Relaxed point defects in ThZr2N4 (Pnma)

Each is one defect in a periodic cell, named by the atoms that it adds and removes. Nearby atoms may have rearranged, and its site needn't be the most stable one. Unless it was free, the lattice is the bulk crystal's, which may come from another functional.

N in place of one Zr atom (N49Th12Zr23, charge -2, atomic moments summing to 0.7 μB), loosely relaxed in r2SCAN:
84
Lattice="9.843 0 0 0 9.9505 0 0 0 11.5518" pbc="T T T"
N 6.2 0.837 0.448
N 6.208 4.125 0.374
N 6.214 7.501 0.39
N 9.144 0.834 0.856
N 9.083 4.137 0.934
N 9.079 7.471 0.939
Zr 0.854 2.458 1.217
Zr 0.809 9.118 1.211
Zr 4.142 0.831 1.265
Zr 4.186 4.173 1.307
Zr 0.749 5.795 1.274
Zr 4.182 7.502 1.322
Th 7.471 2.478 1.687
Th 7.306 5.821 1.78
Th 7.394 9.15 1.787
N 2.062 0.821 2.081
N 2.076 4.162 2.051
N 2.072 7.456 2.066
N 4.756 5.82 2.467
N 4.609 2.484 2.574
N 4.619 9.152 2.573
N 9.655 2.488 3.303
N 9.62 5.807 3.3
N 9.622 9.143 3.288
N 7.014 0.836 3.658
N 7.016 4.161 3.672
N 7.003 7.473 3.714
Th 2.462 5.841 4.045
Th 2.409 9.163 4.045
Th 2.413 2.523 4.075
Zr 5.78 2.539 4.345
Zr 9.104 4.174 4.488
Zr 9.111 7.5 4.488
Zr 9.079 0.847 4.552
Zr 5.695 5.795 4.633
Zr 5.731 9.04 4.577
N 4.154 4.32 4.859
N 4.176 7.464 4.895
N 4.214 0.785 4.989
N 1.252 0.856 5.429
N 1.273 7.486 5.405
N 1.275 4.135 5.454
N 4.199 1.805 5.874
N 8.564 5.75 6.093
N 8.572 9.108 6.113
N 8.43 2.452 6.155
N 5.433 2.197 6.44
N 5.719 5.729 6.728
N 5.828 8.892 6.663
Zr 4.024 4.128 7.034
Zr 0.725 2.474 7.112
Zr 0.737 5.76 7.077
Zr 4.177 7.552 7.082
Zr 0.734 9.064 7.082
Th 7.471 7.395 7.528
Th 7.099 0.735 7.556
Th 7.44 4.105 7.563
N 2.84 5.757 7.828
N 2.733 8.85 7.947
N 2.652 2.738 8.057
N 0.051 4.162 8.232
N 0.11 7.403 8.237
N 0.418 0.798 8.295
N 5.208 4.082 9.01
N 5.125 7.434 9.115
N 5.223 0.8 9.168
Th 2.79 0.806 9.398
N 7.787 2.445 9.529
N 7.779 9.126 9.49
N 7.75 5.776 9.568
Th 2.444 4.133 9.884
Th 2.474 7.445 9.852
Zr 9.233 0.838 10.224
Zr 5.641 5.748 10.24
Zr 5.696 2.466 10.326
Zr 5.703 9.057 10.34
Zr 9.036 4.152 10.351
Zr 9.043 7.478 10.353
N 0.756 2.539 10.65
N 0.758 9.032 10.646
N 0.721 5.797 10.682
N 3.671 2.46 11.219
N 3.684 5.773 11.248
N 3.677 9.106 11.238

N in place of one Zr atom (N49Th12Zr23, charge -4, atomic moments summing to 0.8 μB), loosely relaxed in r2SCAN:
84
Lattice="9.843 0 0 0 9.9505 0 0 0 11.5518" pbc="T T T"
N 6.202 4.119 0.413
N 6.196 7.471 0.409
N 6.199 0.819 0.452
N 9.136 0.831 0.825
N 9.088 4.133 0.925
N 9.08 7.456 0.927
Zr 0.791 2.466 1.186
Zr 0.785 9.147 1.202
Zr 4.144 0.812 1.258
Zr 4.169 4.117 1.328
Zr 0.76 5.807 1.256
Zr 4.172 7.452 1.327
Th 7.38 2.466 1.781
Th 7.333 5.796 1.793
Th 7.379 9.129 1.782
N 2.054 0.819 2.087
N 2.063 4.142 2.071
N 2.058 7.452 2.073
N 4.648 2.479 2.52
N 4.693 5.799 2.523
N 4.646 9.12 2.516
N 9.617 2.478 3.275
N 9.598 5.8 3.27
N 9.589 9.131 3.26
N 6.993 0.827 3.629
N 6.989 4.153 3.7
N 6.984 7.442 3.696
Th 2.362 2.486 4.023
Th 2.446 5.799 4.036
Th 2.394 9.116 4.026
Zr 9.089 4.125 4.486
Zr 9.094 7.475 4.48
Zr 9.047 0.825 4.594
Zr 5.699 2.499 4.56
Zr 5.694 5.805 4.615
Zr 5.716 9.105 4.572
N 4.145 0.783 4.839
N 4.125 4.141 4.877
N 4.129 7.445 4.877
N 1.246 0.825 5.407
N 1.266 4.135 5.398
N 1.27 7.466 5.391
N 4.959 0.859 5.906
N 8.567 2.481 6.084
N 8.59 5.816 6.074
N 8.568 9.131 6.077
N 5.846 8.697 6.645
N 5.862 2.937 6.657
N 5.685 5.806 6.721
Zr 0.729 2.507 7.085
Zr 4.164 4.12 7.06
Zr 0.769 5.809 7.062
Zr 4.165 7.482 7.06
Zr 0.739 9.111 7.077
Th 6.745 0.847 7.437
Th 7.496 7.467 7.545
Th 7.493 4.177 7.551
N 2.73 2.739 7.938
N 2.831 5.809 7.859
N 2.735 8.883 7.929
N 0.129 4.189 8.231
N 0.129 7.431 8.23
N 0.486 0.829 8.306
N 5.197 0.836 9.187
N 5.106 4.154 9.16
N 5.116 7.47 9.153
Th 2.778 0.839 9.384
N 7.779 2.481 9.529
N 7.78 9.138 9.528
N 7.765 5.806 9.628
Th 2.489 4.156 9.839
Th 2.485 7.478 9.839
Zr 9.181 0.824 10.165
Zr 5.648 5.819 10.297
Zr 5.7 2.542 10.353
Zr 9.056 4.136 10.351
Zr 9.057 7.467 10.354
Zr 5.7 9.094 10.355
N 0.767 2.563 10.631
N 0.759 9.048 10.641
N 0.739 5.81 10.673
N 3.671 2.494 11.229
N 3.67 9.143 11.221
N 3.655 5.822 11.266

N in place of one Zr atom (N49Th12Zr23, charge +2, atomic moments summing to 0.7 μB), loosely relaxed in r2SCAN:
84
Lattice="9.843 0 0 0 9.9505 0 0 0 11.5518" pbc="T T T"
N 6.53 0.827 0.202
N 6.155 4.082 0.404
N 6.156 7.522 0.405
N 9.032 0.826 0.914
N 9.083 4.162 0.899
N 9.084 7.437 0.899
Zr 4.107 4.208 1.119
Zr 4.107 7.401 1.122
Zr 0.719 5.799 1.222
Zr 0.82 2.48 1.26
Zr 0.822 9.123 1.262
Th 7.292 5.805 1.712
Th 7.451 2.506 1.791
Th 7.451 9.103 1.794
N 1.871 0.828 2.076
N 2.093 4.103 2.098
N 2.096 7.5 2.096
N 4.594 0.828 2.175
N 4.643 2.002 2.295
N 4.64 9.604 2.288
N 4.644 5.8 2.445
N 9.568 2.484 3.288
N 9.605 5.803 3.277
N 9.569 9.122 3.287
N 6.966 0.823 3.711
N 6.941 4.127 3.683
N 6.943 7.47 3.684
Th 2.419 5.798 3.957
Th 2.33 2.466 4.092
Th 2.331 9.127 4.097
Zr 9.047 0.819 4.52
Zr 9.068 4.152 4.486
Zr 5.678 5.807 4.459
Zr 9.07 7.438 4.487
Zr 5.732 2.473 4.693
Zr 5.732 9.138 4.696
N 4.173 4.011 4.791
N 4.179 7.593 4.794
N 4.198 0.823 4.895
N 1.255 4.132 5.376
N 1.257 7.456 5.373
N 1.227 0.821 5.457
N 8.535 2.511 6.125
N 8.563 5.811 6.114
N 8.534 9.113 6.125
N 5.628 5.798 6.573
N 5.707 2.474 6.733
N 5.706 9.131 6.737
Zr 4.16 4.155 6.969
Zr 0.738 5.808 7.004
Zr 4.166 7.44 6.974
Zr 4.078 0.823 7.103
Zr 0.714 2.47 7.102
Zr 0.714 9.147 7.107
Th 7.416 4.149 7.541
Th 7.425 7.465 7.543
Th 7.435 0.832 7.562
N 2.862 5.803 7.731
N 2.847 2.518 7.797
N 2.845 9.089 7.799
N 0.106 0.83 8.23
N 0.24 4.169 8.263
N 0.231 7.436 8.258
N 5.213 4.183 8.99
N 5.21 7.427 8.99
N 5.036 0.829 9.151
N 7.782 2.521 9.461
N 7.783 9.088 9.464
N 7.773 5.807 9.552
Th 2.453 4.147 9.689
Th 2.454 7.458 9.69
Th 2.629 0.829 10.085
Zr 5.696 5.807 10.183
Zr 9.071 0.826 10.329
Zr 5.679 2.51 10.289
Zr 9.084 4.14 10.316
Zr 9.085 7.465 10.32
Zr 5.682 9.101 10.29
N 0.764 5.807 10.646
N 0.763 2.469 10.658
N 0.765 9.145 10.656
N 3.654 2.713 11.069
N 3.654 8.892 11.068
N 3.664 5.804 11.277

Th in place of one N atom (N47Th13Zr24, charge +1), loosely relaxed in r2SCAN:
84
Lattice="9.843 0 0 0 9.9505 0 0 0 11.5518" pbc="T T T"
N 6.162 0.825 0.288
N 6.181 4.149 0.271
N 6.177 7.477 0.298
Zr 4.067 0.829 0.808
N 9.099 0.827 0.94
N 9.091 4.096 0.914
N 9.101 7.512 0.918
Zr 0.818 2.483 1.176
Zr 4.182 4.197 1.229
Zr 4.172 7.414 1.233
Zr 0.825 9.114 1.18
Zr 0.828 5.803 1.261
Th 7.335 2.525 1.707
Th 7.33 9.101 1.728
Th 7.393 5.812 1.777
N 2.199 0.836 2.088
N 2.092 4.141 2.059
N 2.091 7.454 2.072
N 4.953 2.653 2.458
N 4.669 5.806 2.534
N 4.891 8.977 2.51
N 9.632 5.805 3.216
N 9.726 2.491 3.319
N 9.726 9.126 3.316
Th 4.554 0.867 3.502
N 7.112 4.235 3.611
N 7.101 7.384 3.605
N 6.903 0.834 3.73
Th 2.141 2.607 4.035
Th 2.647 5.801 3.973
Th 2.175 8.996 4.032
Zr 9.045 0.825 4.484
Zr 9.082 4.22 4.488
Zr 9.083 7.398 4.486
Zr 5.838 5.792 4.644
Zr 6.124 2.809 4.848
Zr 6.049 8.785 4.82
N 4.311 4.125 4.915
N 4.287 7.446 4.922
N 1.247 0.839 5.42
N 1.255 4.155 5.465
N 1.254 7.454 5.457
N 8.39 2.504 5.996
N 8.552 5.811 6.026
N 8.412 9.1 6.011
N 5.681 2.467 6.849
N 5.725 5.793 6.768
N 5.672 9.14 6.829
Zr 4.117 4.128 7.024
Zr 0.743 5.806 7.019
Zr 4.132 7.424 7.035
Zr 0.693 2.507 7.06
Zr 0.69 9.099 7.052
Zr 4.163 0.791 7.171
Th 7.401 0.827 7.577
Th 7.429 4.179 7.626
Th 7.436 7.429 7.622
N 2.756 2.484 7.816
N 2.805 5.796 7.804
N 2.76 9.122 7.809
N 0.119 0.827 8.226
N 0.119 4.148 8.227
N 0.133 7.461 8.234
N 5.053 0.822 9.069
N 5.051 4.169 9.076
N 5.06 7.449 9.076
N 7.734 2.479 9.539
N 7.745 5.815 9.54
N 7.733 9.13 9.532
Th 2.316 0.832 9.675
Th 2.459 4.164 9.759
Th 2.458 7.454 9.756
Zr 5.65 2.533 10.21
Zr 5.661 9.078 10.224
Zr 5.648 5.803 10.294
Zr 8.978 0.836 10.375
Zr 9.043 4.161 10.365
Zr 9.044 7.465 10.366
N 0.718 2.496 10.605
N 0.727 5.805 10.642
N 0.713 9.133 10.608
N 3.588 2.503 11.182
N 3.579 9.105 11.195
N 3.633 5.813 11.263

Th in place of one N atom (N47Th13Zr24, charge +3), loosely relaxed in r2SCAN:
84
Lattice="9.843 0 0 0 9.9505 0 0 0 11.5518" pbc="T T T"
N 6.172 0.831 0.298
N 6.182 4.144 0.297
N 6.18 7.476 0.311
Zr 4.077 0.829 0.825
N 9.121 0.822 0.932
N 9.117 4.09 0.905
N 9.122 7.509 0.905
Zr 0.802 2.489 1.166
Zr 4.182 4.199 1.248
Zr 0.809 9.114 1.167
Zr 0.821 5.804 1.257
Zr 4.185 7.417 1.254
Th 7.334 2.525 1.704
Th 7.338 9.104 1.708
Th 7.4 5.812 1.771
N 2.201 0.839 2.09
N 2.085 4.134 2.069
N 2.087 7.458 2.078
N 4.917 2.632 2.477
N 4.66 5.802 2.535
N 4.887 8.991 2.502
N 9.621 5.805 3.209
N 9.717 2.492 3.316
N 9.72 9.122 3.307
Th 4.587 0.852 3.515
N 7.092 4.24 3.621
N 7.088 7.371 3.623
N 6.913 0.829 3.702
Th 2.12 2.606 4.029
Th 2.619 5.798 4.01
Th 2.142 8.992 4.03
Zr 9.044 0.814 4.475
Zr 9.073 4.219 4.491
Zr 9.078 7.386 4.491
Zr 5.793 5.799 4.61
Zr 6.127 8.822 4.827
Zr 6.155 2.79 4.857
N 4.304 4.129 4.919
N 4.292 7.469 4.916
N 1.245 0.825 5.393
N 1.252 4.158 5.451
N 1.255 7.447 5.45
N 8.328 2.517 5.967
N 8.55 5.812 6.033
N 8.334 9.096 5.963
N 5.705 5.811 6.759
N 5.655 9.13 6.842
N 5.658 2.47 6.858
Zr 4.13 4.141 7.02
Zr 0.731 5.805 7.04
Zr 4.141 7.425 7.021
Zr 0.711 2.511 7.073
Zr 0.72 9.099 7.072
Zr 4.201 0.805 7.18
Th 7.421 0.828 7.585
Th 7.428 4.188 7.635
Th 7.435 7.427 7.631
N 2.749 2.476 7.817
N 2.805 5.801 7.8
N 2.748 9.135 7.824
N 0.088 0.828 8.19
N 0.106 4.141 8.212
N 0.106 7.467 8.211
N 5.043 0.824 9.082
N 5.046 4.171 9.09
N 5.044 7.445 9.095
N 7.739 2.485 9.54
N 7.736 9.128 9.54
N 7.751 5.81 9.551
Th 2.34 0.832 9.69
Th 2.495 4.163 9.781
Th 2.496 7.448 9.779
Zr 5.662 2.533 10.219
Zr 5.668 9.074 10.226
Zr 9.059 4.16 10.344
Zr 5.658 5.803 10.302
Zr 9.058 7.463 10.344
Zr 8.983 0.836 10.361
N 0.734 2.483 10.59
N 0.744 5.808 10.632
N 0.734 9.14 10.59
N 3.591 2.502 11.18
N 3.582 9.103 11.193
N 3.638 5.804 11.266

Th in place of one N atom (N47Th13Zr24, charge +5), loosely relaxed in r2SCAN:
84
Lattice="9.843 0 0 0 9.9505 0 0 0 11.5518" pbc="T T T"
N 6.217 4.143 0.4
N 6.219 7.47 0.407
N 6.212 0.829 0.459
N 9.171 4.149 0.794
N 9.176 7.462 0.794
N 9.311 0.834 0.895
Zr 0.919 2.813 0.896
Zr 0.925 8.796 0.905
Zr 0.795 5.803 1.18
Zr 4.316 0.829 1.306
Zr 4.2 4.151 1.328
Zr 4.2 7.454 1.331
Th 7.42 2.526 1.747
Th 7.427 9.089 1.747
Th 7.36 5.807 1.769
N 2.087 4.216 2.029
N 2.09 7.386 2.033
N 4.619 2.475 2.598
N 4.683 5.8 2.554
N 4.611 9.129 2.6
Th 0.622 0.841 2.879
N 9.47 2.662 3.138
N 9.517 8.943 3.141
N 9.566 5.804 3.218
N 6.991 0.824 3.716
N 6.965 4.153 3.725
N 6.967 7.46 3.716
Th 2.383 5.796 3.981
Th 2.68 2.613 4.209
Th 2.667 8.982 4.192
Zr 9.076 4.211 4.515
Zr 9.081 7.4 4.514
Zr 5.812 2.499 4.588
Zr 5.707 5.804 4.552
Zr 5.806 9.112 4.582
N 4.166 0.832 4.934
Zr 8.744 0.831 4.939
N 4.195 4.141 4.928
N 4.19 7.469 4.924
N 1.134 0.831 5.283
N 1.258 4.148 5.402
N 1.262 7.447 5.401
N 8.484 2.511 6.136
N 8.55 5.806 6.052
N 8.48 9.099 6.133
N 5.694 2.5 6.736
N 5.687 5.809 6.719
N 5.689 9.105 6.733
Zr 4.159 0.817 7.031
Zr 0.754 5.806 7.047
Zr 4.17 7.443 7.043
Zr 0.733 2.505 7.086
Zr 4.175 4.144 7.051
Zr 0.733 9.106 7.088
Th 7.409 4.163 7.516
Th 7.405 7.448 7.514
Th 7.292 0.828 7.738
N 2.835 2.484 7.736
N 2.832 9.128 7.739
N 2.842 5.805 7.816
N 0.138 0.827 8.219
N 0.121 4.152 8.189
N 0.121 7.456 8.186
N 5.075 4.129 9.137
N 5.08 7.48 9.137
N 5.105 0.828 9.151
N 7.759 5.808 9.503
N 7.74 2.459 9.564
N 7.744 9.158 9.577
Th 2.582 0.829 9.791
Th 2.565 4.179 9.766
Th 2.567 7.432 9.764
Zr 9.146 0.83 10.246
Zr 9.059 4.186 10.205
Zr 9.061 7.431 10.203
Zr 5.678 2.523 10.326
Zr 5.662 5.805 10.301
Zr 5.674 9.086 10.328
N 0.812 2.536 10.44
N 0.81 9.079 10.446
N 0.818 5.809 10.564
N 3.677 5.807 11.227
N 3.576 2.468 11.32
N 3.581 9.14 11.316

Th in place of one N atom (N47Th13Zr24, charge +7), loosely relaxed in r2SCAN:
84
Lattice="9.843 0 0 0 9.9505 0 0 0 11.5518" pbc="T T T"
N 6.426 0.832 0.043
N 6.218 4.17 0.228
N 6.235 7.224 0.433
N 9.053 4.146 0.948
N 9.062 7.456 0.941
N 9.019 0.822 1.04
Zr 4.157 0.805 1.125
Zr 0.683 2.505 1.212
Zr 0.823 5.818 1.25
Zr 0.718 9.134 1.203
Zr 4.166 4.103 1.279
Zr 4.202 7.3 1.396
Th 7.443 5.732 1.788
N 2.121 0.81 1.883
Th 7.31 2.448 1.871
N 2.101 4.104 1.957
N 2.108 7.496 1.956
Th 7.456 9.067 2.019
N 4.834 2.451 2.339
N 4.88 9.113 2.289
N 4.722 5.724 2.542
N 9.747 2.49 3.333
N 9.758 5.801 3.338
N 9.71 9.101 3.337
N 7.091 0.794 3.798
Th 2.428 2.517 3.804
N 7.029 4.118 3.777
N 7.043 7.454 3.792
Th 2.415 9.056 3.845
Th 2.401 5.761 4.096
Zr 9.167 0.831 4.441
Zr 9.136 4.142 4.514
Zr 5.743 5.772 4.523
N 4.171 0.798 4.555
Zr 5.679 2.463 4.61
Zr 9.152 7.411 4.559
Zr 5.641 9.11 4.555
N 4.168 7.498 4.803
N 4.171 4.038 4.869
N 1.516 0.843 5.499
N 1.312 4.153 5.482
N 1.35 7.445 5.491
N 8.653 2.518 6.082
N 8.67 9.13 6.12
N 8.586 5.83 6.182
Zr 3.359 0.941 6.455
N 5.608 2.354 6.723
N 5.622 5.822 6.672
N 5.63 9.137 6.737
Zr 4.109 7.318 6.921
Zr 0.742 2.629 7.043
Zr 4.149 4.069 7.016
Zr 0.754 5.825 7.126
Zr 0.741 9.067 7.057
Th 7.709 0.898 7.356
Th 7.38 4.157 7.538
Th 7.415 7.472 7.534
N 2.925 9.259 7.841
N 2.835 2.45 7.865
N 2.886 5.812 7.891
N 0.119 0.847 8.224
N 0.259 4.153 8.327
N 0.31 7.506 8.332
Th 4.919 0.051 8.666
N 5.168 4.143 9.025
N 5.173 7.662 9.081
N 7.708 2.505 9.415
N 7.76 5.843 9.418
N 7.663 9.105 9.476
Th 2.012 0.932 9.83
Th 2.519 4.182 9.818
Th 2.543 7.512 9.835
Zr 5.655 5.795 10.203
Zr 9.051 4.164 10.327
Zr 9.131 7.409 10.314
Zr 5.766 2.728 10.432
Zr 8.66 0.846 10.462
N 0.576 2.49 10.68
N 0.741 5.815 10.669
N 0.695 9.14 10.669
Zr 6.002 8.785 10.82
N 3.855 9.371 10.826
N 3.701 2.49 11.085
N 3.672 5.863 11.177

Th in place of one N atom (N47Th13Zr24, charge +4, atomic moments summing to 0.7 μB), loosely relaxed in r2SCAN:
84
Lattice="9.843 0 0 0 9.9505 0 0 0 11.5518" pbc="T T T"
N 6.2 0.828 0.449
N 6.21 4.144 0.39
N 6.209 7.47 0.396
N 9.159 4.162 0.799
N 9.165 7.458 0.793
N 9.273 0.828 0.904
Zr 0.903 2.828 0.92
Zr 0.934 8.78 0.906
Zr 0.837 5.809 1.165
Zr 4.308 0.83 1.3
Zr 4.198 4.155 1.325
Zr 4.198 7.452 1.327
Th 7.428 9.086 1.744
Th 7.41 2.524 1.755
Th 7.394 5.807 1.763
N 2.097 4.205 2.059
N 2.103 7.398 2.066
N 4.63 2.475 2.597
N 4.675 5.801 2.565
N 4.616 9.134 2.604
Th 0.639 0.831 2.854
N 9.48 2.654 3.132
N 9.514 8.946 3.137
N 9.574 5.805 3.212
N 6.996 0.826 3.708
N 6.976 4.151 3.717
N 6.975 7.461 3.712
Th 2.405 5.798 3.967
Th 2.687 2.612 4.192
Th 2.681 8.987 4.182
Zr 9.085 4.21 4.509
Zr 5.716 5.803 4.546
Zr 9.089 7.399 4.511
Zr 5.815 2.497 4.599
Zr 5.813 9.114 4.589
N 4.187 0.836 4.942
Zr 8.753 0.83 4.924
N 4.204 4.137 4.931
N 4.197 7.47 4.927
N 1.129 0.829 5.281
N 1.259 4.141 5.407
N 1.262 7.454 5.408
N 8.554 5.804 6.044
N 8.481 2.509 6.126
N 8.477 9.099 6.124
N 5.698 2.504 6.746
N 5.692 5.808 6.721
N 5.694 9.099 6.74
Zr 4.163 0.818 7.039
Zr 4.172 4.146 7.049
Zr 0.757 5.805 7.035
Zr 4.168 7.443 7.04
Zr 0.734 2.504 7.075
Zr 0.733 9.107 7.078
Th 7.411 4.162 7.518
Th 7.406 7.445 7.516
Th 7.306 0.827 7.74
N 2.831 2.48 7.741
N 2.829 9.131 7.74
N 2.838 5.803 7.815
N 0.128 0.827 8.211
N 0.117 4.149 8.186
N 0.12 7.455 8.186
N 5.102 0.827 9.149
N 5.063 4.136 9.141
N 5.063 7.476 9.143
N 7.75 5.81 9.505
N 7.736 2.465 9.561
N 7.736 9.153 9.576
Th 2.567 0.829 9.791
Th 2.552 4.175 9.765
Th 2.554 7.434 9.756
Zr 9.055 4.192 10.214
Zr 9.055 7.436 10.21
Zr 9.144 0.837 10.264
Zr 5.672 2.525 10.326
Zr 5.658 5.805 10.311
Zr 5.668 9.085 10.329
N 0.806 9.095 10.442
N 0.799 2.525 10.452
N 0.812 5.803 10.554
N 3.579 2.47 11.318
N 3.661 5.806 11.255
N 3.569 9.14 11.327

Th in place of one N atom (N47Th13Zr24, charge +6, atomic moments summing to 0.6 μB), loosely relaxed in r2SCAN:
84
Lattice="9.843 0 0 0 9.9505 0 0 0 11.5518" pbc="T T T"
N 6.209 4.138 0.41
N 6.211 7.475 0.417
N 6.226 0.83 0.47
N 9.165 4.14 0.788
N 9.165 7.466 0.791
N 9.368 0.838 0.883
Zr 0.887 2.819 0.874
Zr 0.887 8.783 0.891
Zr 0.791 5.8 1.189
Zr 4.334 0.829 1.303
Zr 4.185 4.147 1.334
Zr 4.188 7.459 1.335
Th 7.418 2.524 1.757
Th 7.339 5.806 1.765
Th 7.42 9.089 1.759
N 2.066 4.203 2.037
N 2.07 7.398 2.039
N 4.598 2.47 2.612
N 4.666 5.8 2.562
N 4.594 9.134 2.611
Th 0.731 0.842 2.838
N 9.455 2.575 3.173
N 9.554 5.804 3.208
N 9.498 9.027 3.167
N 6.972 0.826 3.727
N 6.97 4.145 3.712
N 6.971 7.471 3.702
Th 2.393 5.796 3.978
Th 2.702 2.625 4.243
Th 2.691 8.972 4.229
Zr 9.084 4.213 4.498
Zr 9.087 7.401 4.497
Zr 5.82 2.498 4.601
Zr 5.711 5.804 4.561
Zr 5.813 9.112 4.599
Zr 8.75 0.832 4.912
N 4.214 4.152 4.947
N 4.213 7.462 4.943
N 4.179 0.831 4.953
N 1.149 0.831 5.239
N 1.257 4.158 5.395
N 1.261 7.441 5.393
N 8.55 5.806 6.024
N 8.486 2.5 6.106
N 8.485 9.108 6.097
N 5.706 5.807 6.733
N 5.71 2.499 6.751
N 5.708 9.107 6.75
Zr 4.157 0.818 7.046
Zr 0.76 5.806 7.036
Zr 0.729 2.506 7.084
Zr 4.181 4.15 7.069
Zr 4.176 7.442 7.064
Zr 0.73 9.106 7.083
Th 7.415 4.167 7.504
Th 7.411 7.447 7.504
Th 7.285 0.83 7.741
N 2.833 2.486 7.716
N 2.831 9.124 7.721
N 2.841 5.806 7.817
N 0.13 0.826 8.209
N 0.102 4.153 8.17
N 0.102 7.457 8.17
N 5.065 4.128 9.149
N 5.069 7.48 9.147
N 5.095 0.829 9.161
N 7.752 5.808 9.502
N 7.737 2.455 9.567
N 7.741 9.16 9.578
Th 2.591 0.83 9.799
Th 2.562 4.179 9.768
Th 2.562 7.433 9.771
Zr 9.15 0.826 10.233
Zr 9.053 4.189 10.192
Zr 9.055 7.424 10.193
Zr 5.681 2.527 10.329
Zr 5.655 5.804 10.302
Zr 5.677 9.081 10.33
N 0.813 2.55 10.422
N 0.81 9.066 10.434
N 0.809 5.808 10.567
N 3.668 5.806 11.234
N 3.572 2.458 11.331
N 3.582 9.15 11.325

Zr in place of one N atom (N47Th12Zr25, charge +3, atomic moments summing to 1.2 μB), loosely relaxed in r2SCAN:
84
Lattice="9.843 0 0 0 9.9505 0 0 0 11.5518" pbc="T T T"
N 6.226 4.12 0.229
N 6.35 0.867 0.336
N 6.264 7.324 0.404
N 9.078 4.168 0.942
N 9.094 7.453 0.942
N 9.086 0.851 0.974
Zr 4.199 0.838 1.234
Zr 0.743 2.517 1.218
Zr 0.795 5.84 1.229
Zr 0.737 9.157 1.213
Zr 4.162 4.112 1.261
Zr 4.2 7.353 1.351
Th 7.352 2.488 1.809
Th 7.414 5.777 1.8
N 2.113 0.819 1.928
N 2.104 4.144 2.009
N 2.107 7.497 1.979
Th 7.454 9.108 2
N 4.812 2.497 2.413
N 4.818 9.118 2.38
N 4.763 5.766 2.487
N 9.674 9.134 3.347
N 9.725 2.497 3.351
N 9.723 5.824 3.353
N 7.065 0.827 3.81
N 7.016 4.15 3.786
N 7.037 7.473 3.805
Th 2.405 2.516 3.928
Th 2.405 9.104 3.921
Th 2.393 5.778 4.036
Zr 9.149 0.851 4.52
Zr 5.699 2.515 4.541
Zr 9.118 4.153 4.542
Zr 5.723 5.794 4.524
Zr 5.642 9.129 4.538
N 4.129 0.826 4.603
Zr 9.138 7.436 4.571
N 4.14 4.119 4.839
N 4.141 7.49 4.781
N 1.463 0.839 5.539
N 1.283 4.158 5.496
N 1.351 7.467 5.516
N 8.59 2.531 6.123
N 8.573 5.846 6.163
N 8.625 9.156 6.169
Zr 3.731 1.003 6.624
N 5.607 5.838 6.648
N 5.536 2.38 6.672
N 5.584 9.219 6.696
Zr 4.012 7.283 6.868
Zr 4.102 4.124 6.995
Zr 0.744 2.574 7.076
Zr 0.729 5.831 7.112
Zr 0.742 9.15 7.091
Th 7.529 0.903 7.424
Th 7.398 7.483 7.526
Th 7.357 4.178 7.559
N 2.807 2.52 7.894
N 2.833 5.796 7.876
N 2.87 9.212 7.95
N 0.156 0.864 8.302
N 0.231 4.17 8.329
N 0.249 7.5 8.334
Zr 4.833 9.472 8.639
N 5.183 4.167 9.006
N 5.164 7.503 8.994
N 7.732 2.516 9.432
N 7.756 5.843 9.442
N 7.657 9.175 9.434
Th 2.476 4.187 9.79
Th 2.447 7.486 9.835
Th 2.215 0.921 9.859
Zr 5.717 2.659 10.347
Zr 9.028 4.173 10.332
Zr 5.67 5.811 10.275
Zr 9.062 7.442 10.33
Zr 8.883 0.872 10.377
N 0.667 2.525 10.674
N 0.736 5.844 10.666
N 0.724 9.153 10.672
Zr 6.017 9.011 10.823
N 3.851 9.317 10.896
N 3.683 2.532 11.153
N 3.681 5.868 11.198

Zr in place of one N atom (N47Th12Zr25, charge +5), loosely relaxed in r2SCAN:
84
Lattice="9.843 0 0 0 9.9505 0 0 0 11.5518" pbc="T T T"
N 6.224 4.115 0.22
N 6.34 0.823 0.337
N 6.268 7.38 0.442
N 9.073 4.171 0.945
N 9.093 7.464 0.946
N 9.08 0.85 0.969
Zr 4.205 0.832 1.233
Zr 0.72 2.519 1.216
Zr 0.799 5.841 1.244
Zr 0.744 9.163 1.209
Zr 4.16 4.118 1.266
Zr 4.196 7.354 1.375
Th 7.324 2.49 1.807
Th 7.422 5.776 1.801
N 2.111 0.828 1.914
N 2.102 4.144 2.003
N 2.106 7.505 1.985
Th 7.471 9.116 1.98
N 4.811 2.494 2.403
N 4.78 9.118 2.423
N 4.769 5.76 2.49
N 9.715 5.828 3.344
N 9.73 2.49 3.351
N 9.69 9.145 3.353
N 7.074 0.821 3.802
N 7.015 4.151 3.775
N 7.03 7.484 3.802
Th 2.403 2.52 3.894
Th 2.405 9.103 3.911
Th 2.389 5.776 4.066
Zr 9.124 0.858 4.502
Zr 9.12 4.154 4.524
Zr 5.725 5.781 4.519
Zr 5.638 9.11 4.502
N 4.145 0.848 4.609
Zr 5.688 2.497 4.557
Zr 9.143 7.444 4.562
N 4.143 7.478 4.798
N 4.141 4.103 4.852
N 1.276 4.157 5.48
N 1.341 7.466 5.503
N 1.541 0.856 5.589
N 8.594 2.531 6.12
N 8.572 5.85 6.17
N 8.634 9.159 6.166
Zr 3.601 0.996 6.585
N 5.544 2.399 6.695
N 5.609 5.834 6.661
N 5.572 9.219 6.712
Zr 4.047 7.25 6.876
Zr 4.14 4.084 7.009
Zr 0.729 2.589 7.084
Zr 0.736 5.841 7.112
Zr 0.723 9.154 7.099
Th 7.536 0.904 7.409
Th 7.384 4.176 7.547
Th 7.429 7.475 7.529
N 2.806 2.536 7.893
N 2.847 5.806 7.874
N 2.91 9.263 7.923
N 0.137 0.864 8.299
N 0.222 4.179 8.326
N 0.273 7.511 8.332
Zr 4.843 9.468 8.595
N 5.179 4.173 9.027
N 5.162 7.531 9.04
N 7.727 2.515 9.433
N 7.649 9.161 9.425
N 7.763 5.858 9.45
Th 2.481 4.184 9.802
Th 2.214 0.928 9.884
Th 2.477 7.482 9.856
Zr 5.709 2.644 10.338
Zr 9.029 4.167 10.339
Zr 5.675 5.774 10.269
Zr 9.089 7.436 10.333
Zr 8.856 0.864 10.37
N 0.654 2.531 10.668
N 0.735 5.855 10.67
N 0.727 9.153 10.666
Zr 5.983 8.953 10.785
N 3.841 9.308 10.89
N 3.678 2.525 11.135
N 3.687 5.867 11.199
